Relaxed crystal structures

Cs2ZrW3O12 (P4332), relaxed in r2SCAN:
{"group": "P4_332", "cell": {"a": 10.45}, "sites": [["Cs", "8c", -0.0055, -0.0055, -0.0055], ["Zr", "4b", 0.625, 0.625, 0.625], ["W", "12d", 0.125, 0.3763, 0.8737], ["O", "24e", 0.685, 0.4859, 0.4973], ["O", "24e", 0.3149, 0.4953, 0.4912]]}

Cs2ZrTe3O12 (P4332), relaxed in r2SCAN:
{"group": "P4_332", "cell": {"a": 10.365}, "sites": [["Cs", "8c", 0.0028, 0.0028, 0.0028], ["Zr", "4b", 0.625, 0.625, 0.625], ["Te", "12d", 0.125, 0.3791, 0.8709], ["O", "24e", 0.6868, 0.484, 0.4986], ["O", "24e", 0.3024, 0.4922, 0.4908]]}

Cs2ZrTe3O12 (R-3m), relaxed in r2SCAN:
{"group": "R-3m", "cell": {"a": 7.258, "c": 18.294}, "sites": [["Cs", "6c", 0, 0, 0.3742], ["Zr", "3a", 0, 0, 0], ["Te", "9d", 0.5, 0, 0.5], ["O", "18h", 0.1305, 0.8695, 0.1877], ["O", "18h", 0.1334, 0.8666, 0.9331]]}

Rb2ZrTe3O12 (R-3m), relaxed in r2SCAN:
{"group": "R-3m", "cell": {"a": 7.23, "c": 18.185}, "sites": [["Rb", "6c", 0, 0, 0.3748], ["Zr", "3a", 0, 0, 0], ["Te", "9d", 0.5, 0, 0.5], ["O", "18h", 0.1315, 0.8685, 0.1877], ["O", "18h", 0.1347, 0.8653, 0.9339]]}

ZrSnO4 (P21212), relaxed in PBEsol:
{"group": "P2_12_12", "cell": {"a": 5.159, "b": 4.949, "c": 5.64}, "sites": [["Zr", "2a", 0, 0, 0.9522], ["Sn", "2b", 0, 0.5, 0.4366], ["O", "4c", 0.1813, 0.2828, 0.1549], ["O", "4c", 0.3164, 0.7392, 0.3417]]}

ZrSn2O6 (Pbcn), relaxed in r2SCAN:
{"group": "Pbcn", "cell": {"a": 14.478, "b": 5.735, "c": 5.244}, "sites": [["Zr", "4c", 0, 0.1781, 0.25], ["Sn", "8d", 0.1683, 0.3333, 0.7642], ["O", "8d", 0.0925, 0.3951, 0.4369], ["O", "8d", 0.0763, 0.1082, 0.9216], ["O", "8d", 0.256, 0.1069, 0.5922]]}

ZrSn3O8 (P21212), relaxed in PBEsol:
{"group": "P2_12_12", "cell": {"a": 5.233, "b": 4.825, "c": 11.471}, "sites": [["Zr", "2b", 0, 0.5, 0.2142], ["Sn", "2b", 0, 0.5, 0.7104], ["Sn", "2a", 0, 0, 0.9613], ["Sn", "2a", 0, 0, 0.4609], ["O", "4c", 0.1726, 0.2718, 0.0723], ["O", "4c", 0.1753, 0.2644, 0.5738], ["O", "4c", 0.329, 0.7276, 0.1779], ["O", "4c", 0.3267, 0.7213, 0.6768]]}

ZrGeO4 (I41/a), relaxed in PBEsol:
{"group": "I4_1/a", "origin": 2, "cell": {"a": 4.867, "c": 10.538}, "sites": [["Ge", "4a", 0, 0.25, 0.125], ["Zr", "4b", 0, 0.25, 0.625], ["O", "16f", 0.1743, 0.9829, 0.2078]]}

HfZrGe2O8 (I-4), relaxed in PBEsol:
{"group": "I-4", "cell": {"a": 4.86, "c": 10.509}, "sites": [["Ge", "2a", 0, 0, 0], ["Ge", "2d", 0, 0.5, 0.75], ["Zr", "2b", 0, 0, 0.5], ["Hf", "2c", 0, 0.5, 0.25], ["O", "8g", 0.1734, 0.7319, 0.0832], ["O", "8g", 0.8247, 0.7677, 0.6675]]}

ZrSn3O8 (P21212), relaxed in r2SCAN:
{"group": "P2_12_12", "cell": {"a": 5.237, "b": 4.813, "c": 11.485}, "sites": [["Zr", "2b", 0, 0.5, 0.2132], ["Sn", "2b", 0, 0.5, 0.709], ["Sn", "2a", 0, 0, 0.96], ["Sn", "2a", 0, 0, 0.4602], ["O", "4c", 0.1724, 0.2715, 0.0707], ["O", "4c", 0.1738, 0.2661, 0.5723], ["O", "4c", 0.3317, 0.728, 0.179], ["O", "4c", 0.327, 0.7204, 0.6771]]}

ZrSn3O8 (P2/m), relaxed in r2SCAN:
{"group": "P2/m", "cell": {"a": 9.588, "b": 3.211, "c": 4.795, "beta": 89.73}, "sites": [["Zr", "1a", 0, 0, 0], ["Sn", "1d", 0.5, 0, 0], ["Sn", "2n", 0.2533, 0.5, 0.5016], ["O", "2m", 0.1564, 0, 0.3087], ["O", "2m", 0.6502, 0, 0.3052], ["O", "2n", 0.4031, 0.5, 0.1925], ["O", "2n", 0.9012, 0.5, 0.1974]]}

ZrSn3O8 (Pmn21), relaxed in r2SCAN:
{"group": "Pmn2_1", "cell": {"a": 3.215, "b": 19.158, "c": 4.789}, "sites": [["Zr", "2a", 0, 0.0647, 0], ["Sn", "2a", 0, 0.3149, 0.0026], ["Sn", "2a", 0, 0.5617, 0.0028], ["Sn", "2a", 0, 0.8085, 0.0023], ["O", "2a", 0, 0.143, 0.3074], ["O", "2a", 0, 0.9842, 0.6962], ["O", "2a", 0, 0.3899, 0.3108], ["O", "2a", 0, 0.2398, 0.6962], ["O", "2a", 0, 0.6367, 0.3108], ["O", "2a", 0, 0.4866, 0.6948], ["O", "2a", 0, 0.886, 0.2989], ["O", "2a", 0, 0.7335, 0.6945]]}

ZrSn3O8 (P-421m), relaxed in r2SCAN:
{"group": "P-42_1m", "cell": {"a": 4.786, "c": 12.886}, "sites": [["Zr", "2c", 0, 0.5, 0.0633], ["Sn", "2c", 0, 0.5, 0.3144], ["Sn", "2c", 0, 0.5, 0.5619], ["Sn", "2c", 0, 0.5, 0.8091], ["O", "4e", 0.3076, 0.8076, 0.0656], ["O", "4e", 0.3051, 0.8051, 0.3144], ["O", "4e", 0.3058, 0.8058, 0.5618], ["O", "4e", 0.3041, 0.8041, 0.8095]]}
